Relaxed point defects in InS (Pnnm)

Each is one defect in a periodic cell, named by the atoms that it adds and removes. Nearby atoms may have rearranged, and its site needn't be the most stable one. Unless it was free, the lattice is the bulk crystal's, which may come from another functional.

P in place of one S atom (In24PS23, charge +1), loosely relaxed in r2SCAN:
48
Lattice="9.4137 0 3.9638 4.7069 10.6574 0 0 0 11.8914" pbc="T T T"
S 7.249 9.012 1.846
In 6.333 6.673 1.903
In 3.058 4.064 2.011
S 2.153 1.704 2.053
S 4.866 7.065 3.945
In 8.71 9.213 3.935
In 13.362 9.312 3.932
In 5.301 1.141 3.976
S 4.54 3.567 3.996
S 9.074 4.565 3.961
P 9.722 6.647 3.954
S 6.987 1.688 5.87
In 2.951 4.027 5.931
S 11.859 8.967 5.916
S 2.073 1.682 5.983
In 7.454 4.157 6.042
In 11.213 6.519 6.033
In 6.298 6.655 6.012
S 7.197 8.99 5.961
In 5.408 1.238 7.878
S 4.566 3.609 7.87
S 9.16 3.705 7.885
In 8.844 9.394 7.89
In 13.449 9.44 7.902
In 9.913 1.315 7.959
S 9.634 7.001 7.955
S 4.816 7.055 8.021
S 2.151 1.7 9.95
S 6.929 1.684 9.901
In 3.09 4.04 9.895
In 7.657 4.1 9.902
In 6.478 6.632 9.915
In 11.213 6.567 9.897
S 7.325 8.999 9.922
S 11.932 8.986 9.905
S 4.8 6.97 11.82
In 5.455 1.238 11.943
S 4.581 3.596 11.91
S 9.171 3.691 11.91
S 9.68 6.938 11.884
In 9.007 9.334 11.852
In 13.463 9.446 11.906
In 1.02 0.754 11.961
In 9.95 1.307 11.952
In 7.503 4.176 13.764
In 11.295 6.515 13.808
S 11.828 8.998 13.859
S 6.977 1.722 13.985

P in place of one S atom (In24PS23, charge +3), relaxed in r2SCAN:
48
Lattice="9.4137 0 3.9638 4.7069 10.6574 0 0 0 11.8914" pbc="T T T"
S 6.924 9.028 1.877
S 2.017 1.615 1.995
In 2.971 3.882 2.003
In 6.271 6.6 1.961
In 8.637 9.473 3.719
S 4.669 7.004 3.943
In 5.341 1.263 3.974
In 9.761 1.503 4.031
S 4.459 3.605 4.039
S 9.198 3.965 4.002
In 13.457 9.558 4.087
S 7.415 8.712 5.796
S 6.977 1.595 5.91
In 6.241 6.478 5.948
S 11.765 8.872 5.884
S 2.063 1.557 5.985
In 2.888 3.912 6.023
In 7.574 4.038 5.984
In 11.616 6.465 6.511
In 8.943 9.237 7.814
In 5.435 1.085 7.9
S 4.595 3.442 7.862
S 9.151 3.655 7.931
In 13.328 9.443 7.926
In 9.89 1.268 7.969
S 9.724 6.871 8.131
S 4.731 7.022 8.073
S 7.269 8.949 9.757
In 3.167 3.535 9.903
In 7.628 4.017 9.922
In 6.561 6.583 9.869
S 1.971 1.459 9.995
S 6.912 1.617 9.961
S 11.852 8.956 9.972
In 2.947 6.173 10.144
In 11.258 6.53 10.185
S 4.791 7.121 11.743
In 13.472 9.472 11.843
In 8.533 9.584 11.822
In 9.87 1.35 11.901
S 9.212 3.786 11.896
In 5.433 1.201 12.002
S 4.599 3.561 11.985
S 9.67 7.297 12.306
In 7.662 4.208 13.87
S 11.785 9.482 13.866
S 6.967 1.822 13.961
P 10.492 7.85 14.187

P in place of one S atom (In24PS23, atomic moments summing to 0.5 μB), relaxed in r2SCAN:
48
Lattice="9.4137 0 3.9638 4.7069 10.6574 0 0 0 11.8914" pbc="T T T"
In 0.584 1.31 0.007
S 7.208 9.008 1.934
S 2.146 1.684 1.995
In 2.988 4.053 1.988
In 6.458 6.619 1.97
S 9.174 3.73 3.95
In 5.294 1.231 3.974
In 0.578 1.277 3.97
S 4.52 3.633 3.966
S 4.934 7.016 3.974
P 9.726 7.016 3.978
In 8.748 9.374 3.952
In 13.524 9.407 3.952
S 6.889 1.652 5.944
In 2.963 4.063 5.938
In 7.604 4.061 5.943
S 11.952 8.947 5.919
S 2.136 1.69 5.959
In 11.171 6.535 6.017
In 6.463 6.616 5.97
S 7.209 9.009 5.97
In 5.332 1.245 7.929
In 0.587 1.276 7.948
S 4.531 3.631 7.899
S 9.172 3.659 7.91
In 8.823 9.389 7.921
In 13.514 9.395 7.905
S 4.917 7 7.955
S 9.63 7.003 7.982
S 2.157 1.685 9.925
S 6.878 1.671 9.922
In 2.982 4.061 9.876
In 7.635 4.068 9.901
In 6.481 6.602 9.925
In 11.205 6.595 9.932
S 7.254 8.989 9.893
S 11.978 8.983 9.901
In 5.314 1.253 11.899
S 4.516 3.64 11.877
S 9.176 3.659 11.887
S 4.912 7.012 11.887
S 9.626 7.007 11.878
In 8.82 9.392 11.877
In 13.535 9.392 11.896
In 11.187 6.555 13.834
S 6.868 1.671 13.892
In 7.609 4.07 13.852
S 11.962 8.967 13.865

P in place of one S atom (In24PS23, charge +2, atomic moments summing to 0.6 μB), loosely relaxed in r2SCAN:
48
Lattice="9.4137 0 3.9638 4.7069 10.6574 0 0 0 11.8914" pbc="T T T"
In 6.312 6.66 1.942
S 2.069 1.699 1.961
In 3.058 4.008 1.977
S 7.348 8.937 1.969
S 9.023 4.614 3.941
In 13.366 9.292 3.938
In 5.347 1.17 3.986
S 4.521 3.566 3.977
P 9.771 6.559 3.961
S 4.817 7.029 3.955
In 8.778 9.263 4.04
S 2.085 1.669 5.928
S 7.007 1.689 5.883
In 2.93 4.022 5.925
S 11.836 8.976 5.911
In 6.271 6.65 6.026
S 7.22 8.964 5.989
In 7.432 4.156 6.073
In 11.249 6.531 6.122
S 4.569 3.598 7.842
In 5.411 1.228 7.889
In 9.888 1.308 7.927
S 9.18 3.714 7.869
In 8.851 9.39 7.946
In 13.434 9.427 7.91
S 9.637 6.994 7.991
S 4.82 7.052 8.041
S 2.139 1.716 9.887
S 6.943 1.674 9.896
In 3.121 4.036 9.869
In 7.66 4.091 9.873
In 6.501 6.625 9.919
In 11.22 6.566 9.934
S 11.919 8.986 9.914
S 7.33 8.998 9.962
In 0.947 0.806 11.84
S 4.832 6.964 11.837
In 5.465 1.224 11.93
In 9.941 1.298 11.875
S 4.607 3.602 11.901
S 9.17 3.684 11.878
S 9.669 6.926 11.903
In 9.018 9.327 11.892
In 13.456 9.437 11.91
In 7.467 4.149 13.682
In 11.326 6.516 13.781
S 11.819 8.999 13.87
S 7.004 1.705 13.972
